Relaxed surfaces of Zr4CuAl7 (P-3m1)

Miller indices refer to the conventional cell with roughly a = 5.2 Å, c = 8.6 Å. A slab's termination, or an adsorbate's site, needn't be the most stable one. Unless it was free, the lattice is the bulk crystal's, which may come from another functional.

A (0001) slab (14 Al, 2 Cu and 8 Zr atoms, net moment 2.7 μB), relaxed in r2SCAN with the first 9 atoms held:
24
Lattice="5.2943 0 0 -2.6472 4.585 0 0 0 30.4064" pbc="T T F"
Zr 2.647 1.528 11.747
Cu 0 0 12.333
Zr 0 3.057 12.918
Al 1.347 0.778 14.373
Al 3.947 0.778 14.373
Al 2.647 3.029 14.373
Zr 0 3.057 16.033
Al 0 0 16.599
Zr 2.647 1.528 17.165
Zr 0 3.057 7.669
Al 0 0 7.918
Zr 2.647 1.528 8.68
Al 0 1.556 10.285
Al -1.3 3.807 10.285
Al 1.3 3.807 10.285
Al 0 1.564 18.807
Al -1.292 3.803 18.807
Al 1.292 3.803 18.807
Zr 2.647 1.528 20.276
Cu 0 0 20.751
Zr 0 3.057 21.599
Al 1.315 0.759 22.791
Al 3.98 0.759 22.791
Al 2.647 3.067 22.791

A (10-10) slab (21 Al, 3 Cu and 12 Zr atoms, net moment 3.4 μB), relaxed in r2SCAN:
36
Lattice="5.2943 0 0 0 8.533 0 0 0 27.2814" pbc="T T F"
Al 2.647 6.464 7.375
Zr 0 7.926 7.622
Zr 0 4.894 7.674
Al 1.245 2.053 8.285
Al 4.05 2.053 8.285
Cu 2.647 0.018 8.98
Al 2.647 4.264 9.056
Al 1.305 6.503 9.808
Al 3.989 6.503 9.808
Zr 0 0.569 10.581
Al 2.647 2.032 10.591
Zr 0 3.717 10.571
Zr 2.647 4.84 12.139
Al 0 6.494 12.082
Zr 2.647 7.934 12.115
Al 1.347 2.037 12.857
Al 3.947 2.037 12.857
Cu 0 0 13.641
Al 0 4.267 13.641
Al 1.347 6.496 14.424
Al 3.947 6.496 14.424
Zr 2.647 3.693 15.142
Zr 2.647 0.599 15.166
Al 0 2.039 15.2
Zr 0 4.816 16.71
Al 2.647 6.501 16.69
Zr 0 7.964 16.701
Al 1.305 2.03 17.473
Al 3.989 2.03 17.473
Al 2.647 4.269 18.226
Cu 2.647 8.515 18.301
Al 1.245 6.48 18.996
Al 4.05 6.48 18.996
Zr 0 3.639 19.608
Zr 0 0.608 19.66
Al 2.647 2.069 19.906

A (11-20) slab (28 Al, 4 Cu and 16 Zr atoms, net moment 5.4 μB), relaxed in r2SCAN:
48
Lattice="8.533 0 0 0 9.17 0 0 0 25.5413" pbc="T T F"
Al 6.411 0.568 7.594
Al 2.122 8.602 7.594
Al 6.452 3.019 8.696
Al 2.081 6.151 8.696
Zr 0.516 1.476 8.841
Al 4.267 4.585 8.843
Zr 8.017 7.694 8.841
Zr 3.754 1.481 8.891
Zr 4.779 7.689 8.891
Cu 0 4.585 9.07
Al 2.093 3.785 10.04
Al 6.44 5.385 10.04
Al 6.472 0.801 10.145
Al 2.061 8.369 10.145
Zr 4.812 3.046 11.448
Zr 7.946 3.038 11.42
Zr 0.587 6.132 11.42
Zr 3.721 6.124 11.448
Cu 0 0 11.477
Al 4.267 0 11.497
Al 2.044 1.557 11.458
Al 6.489 7.614 11.458
Al 2.041 3.824 12.696
Al 6.492 5.346 12.696
Al 6.492 0.761 12.845
Al 2.041 8.409 12.845
Al 4.267 4.585 14.044
Zr 0.587 1.547 14.122
Zr 3.721 1.539 14.093
Al 6.489 3.028 14.083
Cu 0 4.585 14.065
Al 2.044 6.142 14.083
Zr 4.812 7.631 14.093
Zr 7.946 7.623 14.122
Al 2.061 3.784 15.396
Al 6.472 5.386 15.396
Al 6.44 0.8 15.501
Al 2.093 8.37 15.501
Cu 0 0 16.471
Al 4.267 0 16.698
Zr 4.779 3.104 16.65
Zr 8.017 3.109 16.7
Zr 0.516 6.061 16.7
Zr 3.754 6.066 16.65
Al 2.081 1.566 16.845
Al 6.452 7.604 16.845
Al 2.122 4.017 17.947
Al 6.411 5.153 17.947

A (20-21) slab (35 Al, 5 Cu and 20 Zr atoms, net moment 8.7 μB), relaxed in r2SCAN with the first 20 atoms held:
60
Lattice="5.2943 0 0 2.6472 17.6712 0 0 0 25.549" pbc="T T F"
Zr 5.294 6.882 10.886
Al 2.647 2.931 11.407
Zr 2.647 16.651 11.928
Al 2.647 0.378 12.332
Al 3.994 9.224 12.292
Al 6.594 9.224 12.292
Zr 5.294 12.115 12.292
Cu 2.647 7.051 12.514
Zr 5.294 1.987 12.736
Al 1.3 4.878 12.736
Al 3.994 4.878 12.736
Al 2.647 13.725 12.696
Zr 5.294 15.123 13.1
Al 2.647 11.172 13.621
Zr 5.294 7.22 14.142
Zr 2.647 2.684 14.506
Al 2.647 8.618 14.546
Al 3.994 17.465 14.506
Al 6.594 17.465 14.506
Cu 2.647 15.292 14.728
Zr 2.647 0.17 7.643
Al 5.294 1.647 7.785
Al 3.926 10.355 7.866
Al 6.662 10.355 7.866
Zr 2.647 13.267 7.986
Al 5.294 14.942 8.096
Al 1.322 6.035 8.303
Al 3.972 6.035 8.303
Cu 5.294 8.227 8.312
Zr 2.647 3.126 8.396
Zr 2.647 16.341 8.689
Al 5.294 12.374 9.138
Zr 2.647 8.369 9.642
Al 1.286 1.01 10.07
Al 4.008 1.01 10.07
Zr 5.294 3.844 10.069
Al 5.294 9.87 10.139
Cu 5.294 16.493 10.272
Al 2.647 5.479 10.457
Zr 2.647 11.451 10.476
Al 3.952 14.325 10.488
Al 6.636 14.325 10.488
Zr 5.294 10.283 14.836
Al 5.294 4.243 14.882
Al 4.003 13.089 14.97
Al 6.585 13.089 14.97
Zr 2.647 5.747 15.391
Al 5.294 1.736 15.861
Zr 5.294 15.455 16.32
Cu 5.294 5.869 16.713
Zr 2.647 10.928 16.666
Al 1.325 8.05 16.76
Al 3.969 8.05 16.76
Al 2.647 16.84 16.9
Zr 2.647 0.836 17.027
Al 1.37 3.74 17.149
Al 3.924 3.74 17.149
Al 5.294 12.56 17.308
Zr 2.647 13.97 17.395
Al 5.294 10.034 17.778

A (11-22) slab (35 Al, 5 Cu and 20 Zr atoms, net moment 8.5 μB), relaxed in r2SCAN:
60
Lattice="9.17 0 0 0 10.042 0 0 0 26.1493" pbc="T T F"
Al 1.495 5.645 7.652
Zr 7.633 1.692 8.422
Zr 6.104 6.78 8.357
Al 8.438 4.75 8.541
Al 3.775 4.851 8.539
Al 5.259 9.716 8.472
Al 0.903 9.869 8.494
Al 4.456 2.165 8.631
Cu 0.034 7.25 8.715
Zr 1.467 2.733 8.937
Zr 3.095 7.698 8.898
Al 7.627 9.036 9.576
Al 6.129 4.076 9.684
Zr 3.038 0.332 10.56
Zr 1.563 5.328 10.592
Al 5.376 8.36 10.748
Al 8.389 3.449 10.838
Cu 4.591 5.859 10.797
Al 0.802 8.319 10.793
Al 9.162 0.84 10.853
Al 3.806 3.398 10.892
Zr 7.619 6.367 11.032
Zr 6.125 1.319 11.09
Al 3.04 7.598 11.896
Al 1.554 2.718 12.026
Zr 6.116 3.967 12.768
Zr 7.646 8.991 12.798
Al 0.774 6.915 12.994
Al 5.373 6.884 13.027
Al 3.797 2.035 13.122
Cu 0 4.459 13.075
Al 4.585 9.48 13.075
Al 8.396 2.004 13.155
Zr 3.054 4.952 13.381
Zr 1.524 9.97 13.351
Al 7.616 6.201 14.123
Al 6.13 1.321 14.253
Zr 1.551 2.552 15.118
Zr 3.045 7.6 15.059
Al 0.781 5.47 15.311
Al 5.364 5.521 15.257
Al 0.008 8.079 15.296
Al 3.794 0.559 15.401
Al 8.368 0.599 15.356
Cu 4.579 3.06 15.352
Zr 7.607 3.591 15.558
Zr 6.132 8.587 15.589
Al 3.041 4.843 16.466
Al 1.543 9.925 16.574
Zr 7.703 6.186 17.212
Zr 6.075 1.221 17.251
Cu 9.136 1.669 17.434
Al 4.714 6.754 17.518
Al 5.396 4.068 17.61
Al 0.732 4.169 17.608
Zr 1.537 7.227 17.727
Al 8.267 9.092 17.655
Al 3.911 9.245 17.677
Zr 3.066 2.139 17.793
Al 7.675 3.274 18.497

A (10-13) slab (35 Al, 5 Cu and 20 Zr atoms, net moment 7.1 μB), relaxed in r2SCAN with the first 17 atoms held:
60
Lattice="5.2943 0 0 2.6472 16.1868 0 0 0 27.3596" pbc="T T F"
Zr 2.647 5.15 11.587
Al 5.294 9.243 12.334
Cu 2.647 12.893 12.471
Al 2.647 0.356 12.608
Zr 5.294 4.448 13.355
Al 1.347 7.26 13.564
Al 3.947 7.26 13.564
Zr 2.647 9.986 13.585
Al 2.647 2.851 13.68
Zr 5.294 11.903 13.775
Al 3.994 14.629 13.795
Al 6.594 14.629 13.795
Zr 5.294 1.254 14.004
Al 2.647 5.346 14.751
Cu 5.294 8.996 14.888
Al 2.647 12.646 15.026
Zr 2.647 0.552 15.772
Al 2.647 1.023 7.63
Cu 5.294 4.407 7.944
Zr 5.294 1.632 8.715
Zr 5.294 12.131 8.679
Al 3.977 15.173 8.733
Al 6.612 15.173 8.733
Al 2.647 10.516 8.823
Zr 2.647 3.557 8.887
Al 1.367 6.341 8.954
Al 3.927 6.341 8.954
Zr 5.294 9.103 9.239
Al 2.647 13.146 9.85
Cu 2.647 0.645 10.154
Al 5.294 4.333 10.295
Zr 2.647 8.31 10.911
Al 3.989 11.152 11.142
Al 6.599 11.152 11.142
Zr 5.294 13.869 11.107
Al 5.294 6.788 11.261
Zr 2.647 15.815 11.321
Al 1.298 2.373 11.38
Al 3.997 2.373 11.38
Al 1.294 3.315 15.99
Al 4.001 3.315 15.99
Zr 5.294 6.072 16.033
Al 2.647 15.14 16.075
Zr 2.647 8.024 16.242
Al 3.951 10.734 16.212
Al 6.637 10.734 16.212
Zr 5.294 13.561 16.419
Cu 2.647 5.059 17.2
Al 5.294 1.396 17.287
Al 5.294 8.747 17.499
Zr 2.647 12.777 18.103
Zr 2.647 2.168 18.417
Al 4.018 15.474 18.361
Al 6.57 15.474 18.361
Al 5.294 11.368 18.528
Zr 5.294 4.133 18.602
Al 1.333 6.729 18.618
Al 3.962 6.729 18.618
Zr 2.647 9.742 18.679
Al 2.647 4.687 19.716

A (01-11) slab (21 Al, 3 Cu and 12 Zr atoms, net moment 5.1 μB), relaxed in r2SCAN with the first 12 atoms held:
36
Lattice="5.2943 0 0 -2.6472 9.6868 0 0 0 26.4527" pbc="T T F"
Zr 0 6.153 11.539
Al 0 9.323 11.54
Cu 2.647 2.17 11.944
Al 2.647 4.704 12.348
Zr 2.647 7.874 12.349
Zr 0 3.41 13.013
Al 1.3 0.741 13.595
Al 3.994 0.741 13.595
Al 0 8.099 13.963
Al -1.347 5.77 14.332
Al 1.347 5.77 14.332
Zr 2.647 3.101 14.914
Al 2.647 6.954 7.499
Zr 2.647 4.067 7.695
Al 0 2.591 8.051
Cu 0 0.073 8.228
Zr 0 5.737 8.397
Zr 2.647 1.267 8.945
Al -1.304 8.202 9.574
Al 1.304 8.202 9.575
Al 2.647 5.934 9.983
Al 1.284 3.582 10.262
Al 4.01 3.582 10.261
Zr 0 0.939 10.825
Zr 2.648 8.329 15.498
Al 0 1.809 15.588
Cu 0 4.334 15.954
Al 0 6.901 16.367
Zr 2.647 0.38 16.506
Zr 2.647 5.573 17.11
Al 1.352 2.971 17.664
Al 3.942 2.971 17.664
Al 0 0.57 17.907
Al -1.327 7.977 18.315
Al 1.327 7.977 18.315
Zr 0 5.326 18.803

A (10-12) slab (28 Al, 4 Cu and 16 Zr atoms, net moment 6.4 μB), relaxed in r2SCAN with the first 20 atoms held:
48
Lattice="5.2943 0 0 0 12.526 0 0 0 27.8881" pbc="T T F"
Cu 2.647 2.456 11.588
Al 0 8.719 11.588
Zr 2.647 7.215 12.214
Al 0 11.374 12.157
Al 1.3 4.416 12.552
Al 3.994 4.416 12.552
Zr 0 1.736 13.057
Zr 2.647 12.346 13.241
Al 1.347 9.666 13.747
Al 3.947 9.666 13.747
Al 2.647 2.708 14.141
Zr 0 6.867 14.084
Al 2.647 5.363 14.711
Cu 0 11.626 14.711
Zr 0 3.858 15.338
Al 2.647 8.018 15.281
Al 1.347 1.059 15.675
Al 3.947 1.059 15.675
Zr 2.647 10.906 16.181
Zr 0 8.989 16.364
Al 1.299 3.956 7.537
Al 3.995 3.956 7.537
Zr 0 1.056 8.015
Al 2.647 11.967 8.463
Cu 0 5.777 8.683
Al 2.647 2.216 8.991
Zr 0 10.634 9.156
Al 1.355 7.841 9.397
Al 3.939 7.841 9.397
Zr 2.647 5.142 9.846
Zr 0 3.132 10.129
Al 1.311 0.48 10.631
Al 3.983 0.48 10.631
Zr 2.647 10.182 10.924
Al 0 6.12 11.073
Al 1.279 6.25 16.862
Al 4.016 6.25 16.862
Zr 2.647 3.495 17.21
Al 0 11.848 17.295
Cu 2.647 8.184 17.731
Al 0 2.019 17.878
Zr 2.647 0.509 18.312
Al 0 4.571 18.543
Al 1.335 10.104 18.778
Al 3.96 10.104 18.778
Zr 0 7.53 19.287
Zr 2.647 5.691 19.387
Al 2.647 8.345 20.285

A (01-13) slab (35 Al, 5 Cu and 20 Zr atoms, net moment 9 μB), relaxed in r2SCAN with the first 19 atoms held:
60
Lattice="5.2943 0 0 -2.6472 16.1868 0 0 0 26.7907" pbc="T T F"
Zr 0 7.146 11.204
Zr 2.647 1.607 11.434
Al 1.3 4.311 11.398
Al 3.994 4.311 11.398
Al 2.647 13.789 12.04
Al 0 10.042 12.334
Al 2.647 6.294 12.628
Zr 0 2.289 13.235
Al -1.3 15.772 13.27
Al 1.3 15.772 13.27
Cu 2.647 3.896 13.543
Zr 0 12.937 13.464
Zr 2.647 11.042 13.621
Al 1.347 8.207 13.815
Al 3.947 8.207 13.815
Zr 0 5.504 13.851
Al 2.647 1.498 14.457
Al 2.647 13.938 14.751
Al 0 10.19 15.046
Al 0 2.485 7.652
Al 0 14.439 7.907
Al 1.324 7.915 8.49
Al 3.97 7.915 8.49
Zr 2.647 10.779 8.479
Zr 0 5.162 8.722
Cu 0 12.257 8.845
Al 1.337 0.408 8.883
Al 3.957 0.408 8.883
Zr 2.647 3.184 8.889
Zr 2.647 13.899 9.004
Al 0 9.877 9.604
Al 2.647 6.073 9.836
Al 0 2.353 10.269
Zr 0 14.603 10.815
Al -1.357 11.864 10.884
Al 1.357 11.864 10.884
Zr 2.647 9.079 11.027
Cu 2.647 16.15 11.104
Al 1.295 3.503 15.672
Al 4 3.503 15.672
Zr 2.647 6.199 15.706
Zr 0 0.656 15.908
Cu 0 7.795 15.939
Zr 0 14.897 16.051
Zr 2.647 9.421 16.215
Al -1.288 12.124 16.205
Al 1.288 12.124 16.205
Al 0 5.397 17.011
Al 2.647 1.698 17.212
Al 2.647 14.104 17.485
Zr 2.647 4.517 18.134
Al 1.34 7.479 18.1
Al 3.954 7.479 18.1
Zr 0 10.081 18.076
Cu 2.647 11.738 18.249
Zr 0 2.588 18.293
Zr 0 13.21 18.615
Al -1.321 16.052 18.603
Al 1.321 16.052 18.603
Al 2.647 9.534 19.15

A (20-21) slab (70 Al, 10 Cu and 40 Zr atoms, net moment 18.4 μB), relaxed in r2SCAN:
120
Lattice="10.5886 0 0 2.6472 17.6712 0 0 0 26.07" pbc="T T F"
Al 10.589 4.061 7.763
Zr 2.685 0.18 8.165
Zr 7.904 0.178 8.165
Al 10.589 1.553 8.268
Al 5.294 1.671 8.316
Al 9.221 10.347 8.369
Al 11.956 10.345 8.368
Al 3.924 10.351 8.38
Al 6.663 10.353 8.38
Zr 2.65 13.281 8.493
Zr 7.939 13.272 8.493
Al 5.297 14.955 8.61
Al 10.586 14.955 8.608
Al 1.362 6.045 8.728
Al 9.226 6.045 8.728
Cu 5.295 8.227 8.83
Cu 10.588 8.206 8.824
Zr 2.606 3.155 8.928
Zr 7.983 3.154 8.931
Al 4.001 6.027 8.882
Al 6.588 6.025 8.882
Zr 2.647 16.341 9.202
Zr 7.942 16.354 9.22
Al 5.293 12.378 9.649
Al 10.59 12.373 9.642
Zr 2.647 8.354 10.149
Zr 7.942 8.354 10.15
Al 1.292 1.017 10.601
Al 4.007 1.02 10.608
Al 6.581 1.02 10.608
Al 9.298 1.017 10.602
Zr 5.295 3.865 10.609
Al 5.294 9.871 10.649
Al 10.589 9.859 10.635
Zr 10.589 3.806 10.73
Cu 5.296 16.503 10.791
Cu 10.587 16.502 10.791
Al 2.644 5.472 10.986
Al 7.945 5.473 10.987
Zr 2.646 11.447 10.985
Zr 7.943 11.448 10.986
Al 3.952 14.333 10.993
Al 6.636 14.33 10.997
Al 9.245 14.327 10.994
Al 11.933 14.331 10.991
Zr 5.294 6.876 11.44
Zr 10.589 6.856 11.389
Al 2.652 2.929 11.986
Al 7.937 2.93 11.987
Zr 2.645 16.666 12.453
Zr 7.944 16.659 12.46
Al 3.987 9.228 12.786
Al 6.602 9.229 12.786
Al 9.284 9.211 12.779
Al 11.894 9.21 12.779
Zr 5.294 12.119 12.811
Zr 10.589 12.121 12.788
Al 2.651 0.356 12.875
Al 7.938 0.352 12.876
Cu 2.638 7.05 13.035
Cu 7.95 7.052 13.035
Al 7.938 13.746 13.195
Al 2.65 13.75 13.194
Zr 5.294 1.984 13.259
Zr 10.588 1.981 13.282
Al 1.305 4.891 13.291
Al 3.987 4.873 13.284
Al 6.602 4.874 13.284
Al 9.283 4.892 13.291
Zr 5.292 15.114 13.61
Zr 10.591 15.108 13.617
Al 2.652 11.172 14.083
Al 7.937 11.173 14.084
Zr 5.295 7.226 14.63
Zr 10.588 7.246 14.681
Zr 2.646 2.654 15.084
Zr 7.943 2.655 15.085
Al 2.644 8.63 15.083
Al 7.945 8.63 15.084
Al 3.99 17.446 15.076
Al 6.6 17.444 15.073
Al 9.284 17.44 15.077
Al 11.892 17.442 15.079
Zr 10.589 10.296 15.34
Cu 2.649 15.272 15.279
Cu 7.94 15.27 15.279
Al 5.295 4.231 15.421
Al 10.588 4.244 15.435
Zr 5.294 10.238 15.461
Al 4.008 13.082 15.462
Al 6.581 13.082 15.462
Al 9.297 13.086 15.469
Al 11.88 13.086 15.468
Zr 2.647 5.748 15.92
Zr 7.942 5.749 15.921
Al 5.296 1.724 16.421
Al 10.587 1.729 16.428
Zr 5.294 15.419 16.85
Zr 10.589 15.432 16.868
Zr 2.605 10.948 17.139
Zr 7.982 10.948 17.142
Cu 5.294 5.876 17.24
Cu 10.589 5.896 17.246
Al 4.001 8.077 17.188
Al 6.588 8.075 17.188
Al 1.363 8.057 17.342
Al 9.226 8.058 17.342
Al 2.65 16.818 17.462
Al 7.939 16.818 17.46
Zr 2.65 0.83 17.577
Zr 7.939 0.821 17.577
Al 3.925 3.749 17.69
Al 1.367 3.755 17.701
Al 6.664 3.751 17.69
Al 9.221 3.757 17.702
Al 5.294 12.431 17.754
Al 10.589 12.549 17.802
Zr 2.685 13.924 17.905
Zr 7.904 13.922 17.905
Al 10.589 10.042 18.307

A (01-13) slab (70 Al, 10 Cu and 40 Zr atoms, net moment 19.1 μB), relaxed in r2SCAN:
120
Lattice="10.5886 0 0 -2.6472 16.1868 0 0 0 27.0851" pbc="T T F"
Al 0.001 2.464 7.646
Al 0.006 14.44 7.932
Al 5.29 14.445 7.931
Al 1.321 7.907 8.468
Al 3.965 7.921 8.469
Al 6.624 7.921 8.469
Al 9.267 7.907 8.47
Zr 2.645 10.779 8.476
Zr 7.944 10.784 8.482
Zr 0 5.127 8.738
Zr 5.294 5.199 8.768
Al 1.348 0.399 8.878
Al 9.241 0.401 8.878
Zr 2.597 3.217 8.917
Zr 7.993 3.217 8.916
Cu -0.004 12.247 8.854
Cu 5.299 12.253 8.858
Al 3.963 0.31 9
Al 6.626 0.312 9
Zr 2.649 13.897 9.018
Zr 7.94 13.897 9.043
Al 0.001 9.866 9.595
Al 5.294 9.872 9.587
Al 2.635 6.072 9.838
Al 7.953 6.072 9.839
Al 5.294 2.38 10.075
Al 0 2.344 10.274
Al -1.36 11.846 10.898
Al 6.656 11.843 10.899
Al 1.359 11.854 10.892
Al 3.934 11.851 10.892
Zr -0.018 14.572 10.861
Zr 5.313 14.573 10.859
Zr 2.645 9.068 11.018
Zr 7.943 9.068 11.021
Cu 7.942 16.145 11.123
Zr 0.001 7.131 11.173
Zr 5.294 7.114 11.153
Cu 2.647 16.168 11.158
Zr 2.663 1.584 11.415
Zr 7.926 1.584 11.415
Al 1.293 4.301 11.421
Al 3.997 4.278 11.396
Al 6.592 4.278 11.396
Al 9.296 4.301 11.42
Al 2.647 13.785 12.069
Al 7.942 13.775 12.09
Al 0.003 10.01 12.32
Al 5.292 10.003 12.314
Al 2.644 6.282 12.6
Al 7.944 6.282 12.6
Zr 5.294 2.281 13.22
Zr 0 2.293 13.254
Al -1.304 15.791 13.293
Al 1.3 15.783 13.297
Al 3.994 15.783 13.297
Al 6.599 15.792 13.293
Cu 2.647 3.896 13.543
Cu 7.941 3.896 13.543
Zr -0.001 12.948 13.463
Zr 5.296 12.951 13.457
Zr 2.648 11.031 13.622
Zr 7.94 11.028 13.628
Zr 5.294 5.5 13.831
Al 1.347 8.197 13.788
Al 3.951 8.188 13.792
Al 6.637 8.188 13.792
Al 9.242 8.196 13.788
Zr 0 5.512 13.865
Al 2.65 1.51 14.485
Al 7.939 1.511 14.485
Al 2.644 13.97 14.765
Al 7.944 13.976 14.771
Al 0 10.195 15.016
Al 5.294 10.205 14.995
Al 1.297 3.514 15.689
Al 4.001 3.491 15.664
Al 6.587 3.491 15.665
Al 9.291 3.515 15.689
Zr 2.631 6.209 15.67
Zr 7.957 6.208 15.67
Zr 0 0.678 15.933
Zr 5.294 0.661 15.912
Cu 0 7.811 15.927
Cu 5.294 7.834 15.962
Zr 0.002 14.911 16.067
Zr 5.292 14.911 16.064
Zr 2.666 9.407 16.224
Zr 7.923 9.407 16.226
Al -1.287 12.128 16.193
Al 1.288 12.125 16.193
Al 4.007 12.133 16.187
Al 6.58 12.136 16.186
Al 5.294 5.449 16.811
Al 0 5.413 17.01
Al 2.659 1.721 17.247
Al 7.93 1.721 17.246
Al 2.646 14.114 17.49
Al 7.942 14.107 17.498
Zr 5.296 10.082 18.042
Al 1.331 7.482 18.085
Al 9.257 7.48 18.085
Zr -0.002 10.082 18.067
Zr 2.698 4.576 18.168
Zr 7.89 4.575 18.169
Al 3.946 7.393 18.207
Al 6.642 7.391 18.207
Cu 2.651 11.732 18.231
Cu 7.937 11.726 18.227
Zr 0.001 2.593 18.318
Zr 5.295 2.665 18.347
Zr 0.002 13.2 18.609
Zr 5.292 13.195 18.604
Al -1.318 16.058 18.616
Al 1.326 16.073 18.617
Al 3.969 16.072 18.615
Al 6.612 16.058 18.616
Al 2.642 9.539 19.153
Al 7.946 9.535 19.154
Al 5.294 5.328 19.439
